Relaxed surfaces of CoIrGe2 (Pmn21)

Miller indices refer to the conventional cell with roughly a = 3.4 Å, b = 5.5 Å, c = 6.1 Å. A slab's termination, or an adsorbate's site, needn't be the most stable one. Unless it was free, the lattice is the bulk crystal's, which may come from another functional.

A (101) slab (12 Co, 24 Ge and 12 Ir atoms), relaxed in RPBE with the first 28 atoms held:
48
Lattice="9.0187 0 0 -2.4262 8.6863 0 0 0 22.5745" pbc="T T F"
Ge 6.454 1.483 6.144
Ge 4.039 4.243 6.144
Ge 0.731 5.826 6.144
Ge -1.684 8.586 6.144
Ir 4.151 1.922 6.834
Ir -0.299 2 6.834
Ir -1.572 6.265 6.834
Ir 2.997 6.343 6.834
Co 1.758 3.847 7.107
Co 6.222 3.786 7.107
Co 0.5 8.13 7.107
Co 5.055 8.19 7.107
Ge 1.95 1.542 7.955
Ge -0.526 4.221 7.955
Ge 5.247 5.885 7.955
Ge 2.771 8.564 7.955
Ge 8.138 0.983 9.006
Ge 4.974 2.755 9.006
Ge 2.416 5.326 9.006
Ge -0.748 7.098 9.006
Ir 2.67 3.065 9.904
Ir 7.22 3.119 9.904
Ir 5.966 7.408 9.904
Ir 1.498 7.462 9.904
Co 1.399 0.638 10.165
Co 5.92 0.652 10.165
Co 0.197 4.995 10.165
Co 4.696 4.981 10.165
Ge 3.649 1.019 11.069
Ge 0.435 2.726 11.069
Ge 6.945 5.362 11.069
Ge 3.732 7.069 11.069
Ge 6.678 2.108 12.136
Ge 3.497 3.859 12.136
Ge 0.955 6.451 12.136
Ge -2.225 8.203 12.136
Ir 1.164 4.194 13.022
Ir 5.728 4.265 13.022
Ir 4.461 8.537 13.022
Ir 0.005 8.608 13.022
Co -0.06 1.721 13.157
Co 4.484 1.767 13.157
Co -1.238 6.11 13.157
Co 3.236 6.064 13.157
Ge 2.237 2.178 13.91
Ge 7.958 3.774 13.91
Ge 5.533 6.521 13.91
Ge 2.236 8.118 13.91

A (101) slab (12 Co, 24 Ge and 12 Ir atoms), relaxed in RPBE with the first 28 atoms held:
48
Lattice="9.0187 0 0 -2.4262 8.6863 0 0 0 22.5745" pbc="T T F"
Ge 2.241 2.173 6.166
Ge 7.963 3.772 6.166
Ge 5.537 6.517 6.166
Ge 2.241 8.115 6.166
Co -0.06 1.711 6.908
Co 4.494 1.769 6.908
Co -1.229 6.112 6.908
Co 3.236 6.054 6.908
Ir 1.166 4.179 7.071
Ir 5.742 4.268 7.071
Ir 4.462 8.522 7.071
Ir 0.02 8.611 7.071
Ge 6.681 2.101 7.941
Ge 3.505 3.858 7.941
Ge 0.958 6.444 7.941
Ge -2.217 8.201 7.941
Ge 3.69 1.043 9.006
Ge 0.423 2.68 9.006
Ge 6.986 5.386 9.006
Ge 3.719 7.024 9.006
Co 1.399 0.638 9.91
Co 5.92 0.652 9.91
Co 0.197 4.995 9.91
Co 4.696 4.981 9.91
Ir 2.67 3.065 10.17
Ir 7.22 3.119 10.17
Ir 5.966 7.408 10.17
Ir 1.498 7.462 10.17
Ge 8.14 0.982 11.081
Ge 4.976 2.753 11.081
Ge 2.418 5.325 11.081
Ge -0.747 7.097 11.081
Ge 1.954 1.54 12.121
Ge -0.523 4.218 12.121
Ge 5.251 5.883 12.121
Ge 2.774 8.561 12.121
Co 1.761 3.844 12.976
Co 6.226 3.785 12.976
Co 0.503 8.128 12.976
Co 5.057 8.187 12.976
Ir 4.153 1.918 13.249
Ir -0.295 1.999 13.249
Ir -1.569 6.261 13.249
Ir 3.001 6.342 13.249
Ge 6.457 1.48 13.938
Ge 4.043 4.241 13.938
Ge 0.735 5.823 13.938
Ge -1.68 8.584 13.938

A (101) slab with H added as an adsorbate (12 Co, 24 Ge, 1 H and 12 Ir atoms), relaxed in RPBE with the first 28 atoms held:
49
Lattice="9.0187 0 0 -2.4262 8.6863 0 0 0 22.5745" pbc="T T F"
Ge 2.241 2.173 6.166
Ge 7.963 3.772 6.166
Ge 5.537 6.517 6.166
Ge 2.241 8.115 6.166
Co -0.06 1.711 6.908
Co 4.494 1.769 6.908
Co -1.229 6.112 6.908
Co 3.236 6.054 6.908
Ir 1.166 4.179 7.071
Ir 5.742 4.268 7.071
Ir 4.462 8.522 7.071
Ir 0.02 8.611 7.071
Ge 6.681 2.101 7.941
Ge 3.505 3.858 7.941
Ge 0.958 6.444 7.941
Ge -2.217 8.201 7.941
Ge 3.69 1.043 9.006
Ge 0.423 2.68 9.006
Ge 6.986 5.386 9.006
Ge 3.719 7.024 9.006
Co 1.399 0.638 9.91
Co 5.92 0.652 9.91
Co 0.197 4.995 9.91
Co 4.696 4.981 9.91
Ir 2.67 3.065 10.17
Ir 7.22 3.119 10.17
Ir 5.966 7.408 10.17
Ir 1.498 7.462 10.17
Ge 8.136 0.979 11.073
Ge 4.981 2.758 11.073
Ge 2.419 5.325 11.073
Ge -0.753 7.08 11.09
Ge 1.941 1.532 12.12
Ge -0.525 4.219 12.105
Ge 5.251 5.913 12.108
Ge 2.747 8.579 12.12
Co 1.746 3.845 12.961
Co 0.462 8.101 12.96
Co 5.03 8.202 12.976
Co 6.21 3.845 13.086
Ir 4.136 1.94 13.228
Ir -0.305 1.993 13.237
Ir 3.003 6.36 13.236
Ir -1.566 6.24 13.359
Ge 6.437 1.512 13.93
Ge 3.991 4.245 13.939
Ge 0.756 5.813 13.945
Ge -1.699 8.584 13.951
H 6.705 4.949 14.274

A (101) slab with H added as an adsorbate (12 Co, 24 Ge, 1 H and 12 Ir atoms), relaxed in RPBE with the first 28 atoms held:
49
Lattice="9.0187 0 0 -2.4262 8.6863 0 0 0 22.5745" pbc="T T F"
Ge 6.454 1.483 6.144
Ge 4.039 4.243 6.144
Ge 0.731 5.826 6.144
Ge -1.684 8.586 6.144
Ir 4.151 1.922 6.834
Ir -0.299 2 6.834
Ir -1.572 6.265 6.834
Ir 2.997 6.343 6.834
Co 1.758 3.847 7.107
Co 6.222 3.786 7.107
Co 0.5 8.13 7.107
Co 5.055 8.19 7.107
Ge 1.95 1.542 7.955
Ge -0.526 4.221 7.955
Ge 5.247 5.885 7.955
Ge 2.771 8.564 7.955
Ge 8.138 0.983 9.006
Ge 4.974 2.755 9.006
Ge 2.416 5.326 9.006
Ge -0.748 7.098 9.006
Ir 2.67 3.065 9.904
Ir 7.22 3.119 9.904
Ir 5.966 7.408 9.904
Ir 1.498 7.462 9.904
Co 1.399 0.638 10.165
Co 5.92 0.652 10.165
Co 0.197 4.995 10.165
Co 4.696 4.981 10.165
Ge 3.65 1.024 11.068
Ge 0.426 2.708 11.067
Ge 6.945 5.362 11.066
Ge 3.736 7.081 11.063
Ge 6.637 2.08 12.104
Ge 3.498 3.863 12.139
Ge 0.976 6.449 12.136
Ge -2.216 8.197 12.124
Ir 1.163 4.176 12.993
Ir 5.737 4.243 13.015
Ir 0.017 8.607 13.017
Co -1.22 6.107 13.146
Co 3.273 6.096 13.134
Co 4.474 1.769 13.161
Ir 4.534 8.571 13.202
Co -0.056 1.733 13.252
Ge 2.241 2.176 13.933
Ge -1.057 3.79 13.907
Ge 5.567 6.483 13.918
Ge 2.246 8.121 13.907
H 7.822 0.896 14.271

A (101) slab with S added as an adsorbate (12 Co, 24 Ge, 12 Ir and 1 S atoms), relaxed in RPBE with the first 28 atoms held:
49
Lattice="9.0187 0 0 -2.4262 8.6863 0 0 0 22.5745" pbc="T T F"
Ge 2.241 2.173 6.166
Ge 7.963 3.772 6.166
Ge 5.537 6.517 6.166
Ge 2.241 8.115 6.166
Co -0.06 1.711 6.908
Co 4.494 1.769 6.908
Co -1.229 6.112 6.908
Co 3.236 6.054 6.908
Ir 1.166 4.179 7.071
Ir 5.742 4.268 7.071
Ir 4.462 8.522 7.071
Ir 0.02 8.611 7.071
Ge 6.681 2.101 7.941
Ge 3.505 3.858 7.941
Ge 0.958 6.444 7.941
Ge -2.217 8.201 7.941
Ge 3.69 1.043 9.006
Ge 0.423 2.68 9.006
Ge 6.986 5.386 9.006
Ge 3.719 7.024 9.006
Co 1.399 0.638 9.91
Co 5.92 0.652 9.91
Co 0.197 4.995 9.91
Co 4.696 4.981 9.91
Ir 2.67 3.065 10.17
Ir 7.22 3.119 10.17
Ir 5.966 7.408 10.17
Ir 1.498 7.462 10.17
Ge 8.132 0.979 11.064
Ge 4.98 2.767 11.073
Ge 2.418 5.321 11.057
Ge -0.764 7.033 11.116
Ge 1.943 1.55 12.131
Ge -0.479 4.231 12.086
Ge 5.242 5.905 12.09
Ge 2.697 8.625 12.125
Co 0.431 8.089 12.942
Co 5.002 8.21 12.939
Co 6.323 3.793 12.97
Co 1.739 3.858 12.974
Ir -0.341 1.998 13.236
Ir 4.122 2.026 13.242
Ir 2.995 6.372 13.184
Ir -1.621 6.249 13.49
Ge 6.401 1.457 13.948
Ge 0.755 5.83 13.928
Ge -1.724 8.613 13.932
Ge 4.046 4.327 14.086
S 6.267 4.801 14.935

A (101) slab with S added as an adsorbate (12 Co, 24 Ge, 12 Ir and 1 S atoms), relaxed in RPBE with the first 28 atoms held:
49
Lattice="9.0187 0 0 -2.4262 8.6863 0 0 0 22.5745" pbc="T T F"
Ge 6.454 1.483 6.144
Ge 4.039 4.243 6.144
Ge 0.731 5.826 6.144
Ge -1.684 8.586 6.144
Ir 4.151 1.922 6.834
Ir -0.299 2 6.834
Ir -1.572 6.265 6.834
Ir 2.997 6.343 6.834
Co 1.758 3.847 7.107
Co 6.222 3.786 7.107
Co 0.5 8.13 7.107
Co 5.055 8.19 7.107
Ge 1.95 1.542 7.955
Ge -0.526 4.221 7.955
Ge 5.247 5.885 7.955
Ge 2.771 8.564 7.955
Ge 8.138 0.983 9.006
Ge 4.974 2.755 9.006
Ge 2.416 5.326 9.006
Ge -0.748 7.098 9.006
Ir 2.67 3.065 9.904
Ir 7.22 3.119 9.904
Ir 5.966 7.408 9.904
Ir 1.498 7.462 9.904
Co 1.399 0.638 10.165
Co 5.92 0.652 10.165
Co 0.197 4.995 10.165
Co 4.696 4.981 10.165
Ge 3.62 0.985 11.095
Ge 0.423 2.714 11.061
Ge 6.936 5.356 11.072
Ge 3.74 7.074 11.06
Ge 6.663 2.128 12.147
Ge 3.541 3.842 12.149
Ge 1.058 6.473 12.134
Ge -2.18 8.303 12.07
Ir 1.168 4.163 12.989
Ir 5.761 4.303 13.049
Ir 4.504 8.537 12.988
Co 3.265 6.062 13.139
Co -0.059 1.727 13.167
Co 4.464 1.682 13.152
Co -1.033 5.964 13.162
Ir -0.073 8.49 13.421
Ge 2.26 2.191 13.902
Ge 2.313 8.102 13.949
Ge 7.961 3.693 13.994
Ge 5.609 6.569 13.976
S -1.249 7.176 14.953
